Relaxed structures: amorphous In50Sn40Ga10 oxide

A learned potential made each cell by melting and quenching, and DFT then relaxed it at 0 K.

A cell of the glass, with its volume free (Ga4In18O63Sn15), relaxed in r2SCAN+rVV10:
100
Lattice="10.8018 0 0 0 10.8018 0 0 0 10.8018" pbc="T T T"
O 0.973 6.414 0.077
Ga 3.609 10.459 0.291
O 6.008 3.869 0.488
In 0.819 8.452 0.614
O 9.148 5.964 0.7
O 6.224 6.583 0.672
O 7.088 9.467 0.744
Sn 9.408 2.468 0.888
O 0.437 3.65 0.863
O 4.807 0.915 1.034
O 7.836 1.173 1.014
Sn 7.405 5.079 1.248
Sn 1.919 5.085 1.296
O 4.605 9.041 1.263
O 9.972 9.547 1.293
In 1.516 1.902 1.405
O 3.658 5.983 1.558
O 2.324 0.109 1.779
O 8.615 3.708 2.21
In 5.91 10.478 2.417
O 10.341 1.568 2.534
O 1.886 8.375 2.451
O 2.483 3.347 2.638
In 9.7 6.168 2.729
In 3.934 7.643 2.714
O 0.982 5.812 2.941
O 7.653 6.053 3.006
In 9.527 10.387 3.098
O 5.4 4.363 3.158
Ga 2.481 10.531 3.548
O 5.705 1.473 3.681
O 9.628 8.118 3.678
O 7.53 9.787 3.689
O 4.093 9.63 3.81
Sn 4.179 3.019 3.895
In 9.309 2.896 4.102
O 5.481 7.208 4.131
In 0.925 7.968 4.259
O 0.712 10.188 4.287
In 1.281 4.187 4.364
O 9.976 4.87 4.449
O 2.995 1.303 4.529
Sn 6.468 5.404 4.472
O 7.468 3.567 4.845
O 8.712 1.034 4.949
O 3.195 4.528 4.996
O 2.721 7.298 5.037
Sn 8.091 8.449 5.117
O 0.351 2.432 5.274
Sn 6.777 1.747 5.396
In 4.535 8.506 5.541
O 7.993 6.498 5.758
O 4.809 2.659 5.923
O 10.709 7.31 5.939
In 10.549 0.286 6.005
O 5.775 5.27 6.326
O 5.735 0.309 6.375
Sn 3.729 0.948 6.398
O 0.997 4.885 6.43
Sn 9.755 5.596 6.365
O 6.508 8.603 6.397
O 9.203 9.415 6.513
Sn 2.751 5.956 6.627
O 3.514 9.849 6.846
Ga 0.475 3.083 7.118
O 9.477 3.827 7.168
O 4.279 7.221 7.222
O 6.996 2.524 7.326
O 0.929 9.926 7.377
O 2.272 1.868 7.453
Sn 5.428 3.778 7.598
In 6.364 6.823 7.709
Sn 10.652 8.25 7.75
O 10.393 1.426 7.754
O 3.507 4.525 7.899
O 1.686 7.253 7.997
In 6.332 10.064 8.078
O 9.665 6.475 8.253
In 8.673 2.33 8.457
In 3.238 8.547 8.609
O 0.837 3.712 8.894
O 4.751 2.389 8.973
O 6.055 5.142 8.97
In 0.831 0.259 9.143
Sn 2.743 3.031 9.106
O 6.917 8.303 9.076
O 7.566 0.562 9.226
O 10.161 9.207 9.527
O 4.711 9.971 9.493
In 10.32 5.186 9.848
O 4.321 7.291 9.915
O 8.78 3.588 10.11
O 2.118 9.547 10.184
O 2.264 1.424 10.251
O 10.137 1.008 10.467
In 6.112 1.867 10.616
Sn 4.759 5.473 10.611
O 3.146 4.211 10.672
Ga 5.815 8.335 10.678
Sn 8.687 10.254 10.66

A cell of the glass, with its volume free (Ga4In18O61Sn14), relaxed in r2SCAN+rVV10:
97
Lattice="10.8236 0 0 0 10.8236 0 0 0 10.8236" pbc="T T T"
In 9.572 1.971 0.015
O 8.564 3.765 0.037
O 0.182 8.324 0.023
In 4.064 0.783 0.051
O 3.29 5.087 0.062
O 5.668 7.042 0.169
O 4.702 9.546 0.168
In 1.815 3.57 0.562
O 0.727 5.509 0.597
O 10.056 0.058 0.692
In 9.419 5.477 0.655
In 6.826 3.094 0.885
Sn 9.257 9.044 0.87
O 8.403 7.206 1.229
In 1.863 7.401 1.349
O 7.408 9.817 1.402
O 2.651 1.738 1.468
In 4.661 5.592 1.491
In 1.057 0.432 1.632
O 5.419 1.648 1.567
Sn 5.792 8.549 1.62
O 0.061 2.662 1.816
O 1.856 9.37 2.145
O 8.147 2.153 2.344
O 6.249 4.549 2.33
O 3.976 7.416 2.304
O 3.232 4.378 2.651
O 9.137 5.134 2.748
In 6.836 0.473 2.797
O 9.786 8.593 2.889
O 5.107 10.005 2.899
In 3.89 2.383 2.957
Sn 9.63 3.262 3.262
O 1.242 6.966 3.279
Sn 8.491 7.044 3.294
O 6.568 7.552 3.281
O 0.416 0.184 3.635
Sn 0.801 8.992 3.841
Ga 6.506 4.082 4.081
In 2.553 5.602 4.19
In 4.182 8.692 4.154
O 5.342 2.726 4.442
O 7.554 0.125 4.618
O 3.004 1.467 4.599
O 0.247 3.443 4.661
O 8.17 3.354 4.825
In 0.956 1.441 5.134
O 2.395 9.089 5.134
O 8.926 6.45 5.167
O 3.952 6.797 5.246
O 6.469 5.292 5.449
O 10.618 8.808 5.567
O 2.856 4.07 5.673
O 1.194 6.223 5.842
O 9.849 0.909 5.987
Sn 7.869 1.414 6.013
O 5.205 8.983 6.01
Sn 4.063 2.43 6.063
Ga 10.333 7.065 6.313
Sn 8.164 4.892 6.496
In 5.682 6.946 6.538
Sn 1.006 4.282 6.563
O 5.876 1.245 6.675
In 2.631 7.658 6.74
O 1.088 2.363 6.994
Sn 9.78 9.998 6.998
O 10.048 5.157 7.113
O 3.325 0.913 7.242
O 7.847 3.026 7.384
O 9.151 8.135 7.386
Sn 4.817 10.374 7.408
O 4.96 3.541 7.493
O 8.025 10.81 7.604
O 7.246 6.238 7.787
O 0.939 7.727 8.016
O 4.267 6.598 8.137
O 3.29 9.184 8.24
O 1.873 4.814 8.324
O 0.39 10.518 8.288
O 6.015 8.993 8.537
Sn 6.319 2.435 8.612
In 1.719 1.494 8.742
Ga 8.303 7.407 8.838
In 3.902 4.497 9.014
O 5.432 0.626 9.152
Ga 7.209 10.408 9.305
In 0.744 6.141 9.399
Sn 1.403 9.188 9.427
O 9.496 6.24 9.557
Sn 4.514 8.032 9.611
O 3.255 2.517 9.786
O 8.317 8.997 9.852
O 7.664 1.358 9.972
O 0.48 2.641 9.976
O 5.805 3.748 10.009
O 2.577 7.644 10.222
O 2.087 10.822 10.35

A cell of the glass, with its volume free (Ga4In18O63Sn15), relaxed in r2SCAN+rVV10:
100
Lattice="10.8205 0 0 0 10.8205 0 0 0 10.8205" pbc="T T T"
O 0.268 8.46 0.02
Sn 3.626 5.598 0.106
Sn 4.803 8.365 0.109
O 1.003 0.197 0.345
O 5.498 6.428 0.384
O 3.553 9.894 0.41
O 1.826 4.651 0.475
In 7.638 10.622 0.635
O 9.831 5.889 0.746
Sn 9.335 7.769 0.934
O 4.412 3.942 0.997
O 7.314 4.04 1.012
O 6.127 1.25 1.311
O 3.185 7.25 1.421
In 1.669 9.031 1.456
O 3.04 1.554 1.591
O 5.994 9.257 1.611
O 8.807 1.103 1.728
O 10.157 3.39 1.73
In 0.027 1.352 1.843
Ga 6.484 5.585 1.827
O 7.615 7.02 1.909
In 4.668 0.07 2.143
In 0.394 5.245 2.179
O 8.847 9.246 2.277
Sn 3.17 3.31 2.534
O 0.136 7.461 2.53
In 8.062 2.852 2.679
O 3.183 9.401 2.912
O 0.526 10.189 2.977
O 5.004 5.761 3.095
Ga 7.136 8.498 3.082
O 2.207 4.933 3.223
Sn 3.816 7.475 3.345
O 1.379 2.184 3.658
O 7.388 4.703 3.681
Sn 10.154 8.676 3.93
In 2.158 0.146 4.046
O 4.488 3.331 4.032
O 4.165 0.591 4.072
O 10.306 4.775 4.091
O 6.808 1.907 4.212
O 9.441 2.075 4.208
O 5.544 8.005 4.154
O 8.4 7.671 4.332
O 7.024 10.015 4.317
O 2.339 7.568 4.614
Sn 8.199 0.675 4.937
Sn 5.584 4.867 4.874
Sn 8.747 5.805 4.91
Sn 0.099 3.082 5.114
O 9.704 10.117 5.242
Sn 5.075 1.807 5.315
In 1.94 5.734 5.353
O 10.511 7.095 5.582
In 5.794 9.113 5.874
O 1.626 10.435 5.914
O 6.918 5.922 5.985
O 4.047 5.532 6.07
O 1.249 4.128 6.335
O 3.389 2.138 6.441
O 5.868 3.418 6.383
O 5.402 0.239 6.548
O 9.229 4.934 6.668
O 10.684 1.899 6.757
O 8.084 0.875 6.939
O 4.121 8.429 6.971
In 2.036 8.808 7.031
In 9.302 9.785 7.245
In 1.732 1.179 7.286
O 1.893 6.752 7.331
O 7.343 9.104 7.38
Sn 10.403 6.528 7.577
Sn 3.967 6.607 7.832
Sn 7.252 5.088 7.869
In 4.266 3.175 8.007
O 10.801 8.517 7.975
In 6.28 0.232 8.392
In 9.252 1.961 8.416
O 5.936 6.648 8.358
O 8.497 6.678 8.505
O 1.997 10.338 8.679
O 9.923 0.044 8.879
O 8.297 3.743 8.917
O 3.212 4.87 8.934
Ga 7.205 8.014 8.917
O 2.321 2.377 8.953
O 5.78 4.112 9.061
O 0.038 5.438 9.118
O 4.748 1.47 9.355
Sn 1.309 4.021 9.4
O 5.856 9.27 9.522
O 3.501 7.322 9.708
Ga 0.404 9.874 9.652
O 7.533 1.184 9.758
O 10.627 2.769 9.878
In 2.902 0.833 10.313
O 8.258 8.788 10.379
In 6.062 2.709 10.627
In 9.249 4.162 10.704

A cell of the glass, with its volume free (Ga3In19O63Sn15), relaxed in r2SCAN+rVV10:
100
Lattice="10.916 0 0 0 10.916 0 0 0 10.916" pbc="T T T"
O 0.247 7.142 0.089
O 5.124 7.494 0.093
O 8.346 1.383 0.211
In 1.77 3.409 0.4
Sn 10.197 0.572 0.507
O 6.876 9.602 0.457
O 2.462 8.484 0.64
O 1.186 10.787 0.58
Ga 9.829 5.974 0.728
O 5.539 1.374 0.847
Sn 2.01 6.547 0.894
O 10.886 2.431 1.031
O 6.147 4.73 1.357
O 9.057 4.354 1.501
Sn 7.152 0.353 1.622
O 3.241 2.98 1.777
O 0.985 4.963 1.811
Sn 1.936 9.819 2.145
In 5.246 3.031 2.175
In 4.782 7.873 2.184
O 9.152 10.881 2.192
O 3.378 6.339 2.28
O 9.45 6.851 2.386
O 3.872 9.897 2.466
In 7.625 5.532 2.58
In 10.429 3.496 2.935
O 6.659 7.311 2.949
O 6.752 1.875 3.073
In 2.684 4.455 3.114
O 1.342 8.092 3.257
O 0.918 0.119 3.381
O 6.521 10.125 3.393
O 4.705 4.38 3.815
Ga 9.995 0.073 3.924
Sn 10.452 7.297 4.034
O 9.483 1.941 4.123
O 1.288 3.124 4.088
O 7.878 4.293 4.233
Sn 7.537 8.576 4.192
O 9.453 9.191 4.222
O 4.398 8.065 4.322
O 10.445 5.175 4.457
In 4.586 10.219 4.473
O 3.675 1.218 4.633
Sn 7.582 2.366 4.822
O 2.337 5.675 4.842
O 8.631 7.024 5.037
Sn 2.564 7.675 5.021
In 1.572 1.217 5.112
Ga 4.165 4.886 5.452
O 10.717 0.034 5.786
Sn 8.776 5.18 5.816
O 0.591 7.645 5.769
O 2.731 9.533 5.79
O 5.919 3.091 5.885
In 1.004 4.397 5.931
O 7.754 0.724 5.974
O 6.689 8.786 6.001
O 3.218 3.572 6.324
Sn 4.362 1.913 6.436
O 4.055 6.392 6.523
O 0.427 2.455 6.552
O 5.056 10.845 6.581
O 8.387 3.209 6.718
O 7.063 5.573 6.795
In 10.587 9.163 6.989
O 10.248 5.253 7.098
In 9.6 1.339 7.174
In 5.856 7.233 7.222
O 2.705 1.043 7.27
Sn 6.967 10.327 7.331
Sn 3.166 10.002 7.722
Sn 6.592 3.863 7.79
O 8.921 10.273 7.859
O 1.583 4.634 8.071
O 4.354 8.431 8.228
O 1.209 9.946 8.231
O 5.158 2.528 8.269
In 1.401 2.415 8.374
O 9.945 7.748 8.477
In 3.276 5.83 8.587
O 5.334 5.47 8.706
Sn 0.141 6.079 8.726
O 6.884 8.412 8.69
O 1.773 7.276 8.763
O 6.177 0.029 9.06
O 10.37 1.856 9.189
O 7.459 4.049 9.551
O 3.683 10.401 9.739
In 4.617 1.389 9.941
O 2.709 2.288 9.896
In 8.528 8.533 9.953
Sn 5.385 9.21 9.951
In 1.034 9.017 10.059
O 10.475 4.809 10.164
In 9.124 3.218 10.471
O 2.737 5.207 10.547
In 6.362 5.747 10.514
O 10.009 9.753 10.494
O 8.225 6.663 10.85

A cell of the glass, with its volume free (Ga4In18O61Sn14), relaxed in r2SCAN+rVV10:
97
Lattice="10.6735 0 0 0 10.6735 0 0 0 10.6735" pbc="T T T"
O 5.124 0.265 0.004
O 6.859 8.552 0.039
O 9.644 7.119 0.19
O 4.721 5.739 0.306
Sn 6.458 1.801 0.425
In 9.516 2.93 0.367
O 4.624 2.637 0.721
Ga 3.286 7.072 0.781
O 7.471 3.541 0.888
Sn 3.219 1.125 0.973
Ga 8.15 7.739 1.001
Ga 6.516 5.162 1.164
Sn 0.412 6.129 1.176
In 5.456 9.305 1.315
O 2.018 10.19 1.421
In 3.567 4.189 1.488
In 10.641 10.31 1.712
O 2.304 5.719 1.785
O 2.191 2.629 1.894
O 8.856 9.246 1.924
O 10.127 1.787 2.106
O 7.393 6.491 2.223
O 0.899 7.797 2.283
O 4.2 0.035 2.435
O 6.829 1.047 2.388
O 10.13 4.723 2.356
O 4.028 7.946 2.387
O 5.257 4.805 2.66
O 6.36 9.001 3.317
Sn 2.738 9.465 3.287
In 0.715 3.229 3.364
In 8.506 1.775 3.516
O 7.508 3.54 3.759
In 8.512 5.379 3.763
Sn 8.312 8.974 3.792
O 0.891 10.054 3.828
O 9.449 7.262 3.853
In 5.57 0.301 3.998
In 5.061 6.903 3.955
Sn 0.801 7.196 4.189
O 9.12 0.011 4.441
Sn 5.674 3.918 4.513
O 1.05 5.26 4.542
O 4.765 2.152 4.578
O 2.683 7.821 4.596
O 2.171 2.842 4.805
O 9.899 2.814 4.885
O 6.634 5.771 4.905
O 3.583 10.38 4.942
O 4.092 5.151 4.997
O 5.211 8.073 5.671
O 8.087 8.496 5.694
O 6.626 0.179 5.772
In 0.128 10.393 5.796
Sn 3.275 1.466 5.889
Sn 2.395 4.554 5.891
O 9.103 5.473 5.916
O 0.325 8.136 5.898
O 6.421 3.386 6.408
Sn 9.527 3.553 6.736
In 3.389 7.936 6.668
O 1.497 0.97 6.785
Sn 9.368 7.372 6.751
Sn 6.569 9.082 6.863
In 6.91 5.396 7.018
O 3.323 3.174 7.171
O 2.43 6.128 7.162
Sn 6.549 1.554 7.345
O 8.657 1.785 7.304
O 0.74 3.954 7.324
O 4.572 0.826 7.391
O 9.96 9.667 7.657
O 7.581 7.33 7.816
O 2.358 9.079 8.048
O 5.198 5.645 8.136
O 5.083 8.634 8.108
O 8.498 4.497 8.239
O 7.25 10.472 8.287
O 10.34 6.779 8.4
In 1.633 2.272 8.525
In 1.391 5.435 8.839
Sn 9.17 0.402 8.931
In 4.521 3.845 8.87
In 3.955 10.152 9.002
O 6.105 2.523 9.106
In 0.687 8.639 9.163
O 10.435 2 9.347
Ga 9.015 5.781 9.528
In 5.735 7.169 9.52
O 2.608 3.944 9.711
O 2.632 0.935 9.754
O 10.483 4.735 10.323
O 7.325 5.938 10.276
O 1.666 6.999 10.301
O 10.31 9.976 10.294
O 4.103 8.416 10.484
O 8.271 1.196 10.553
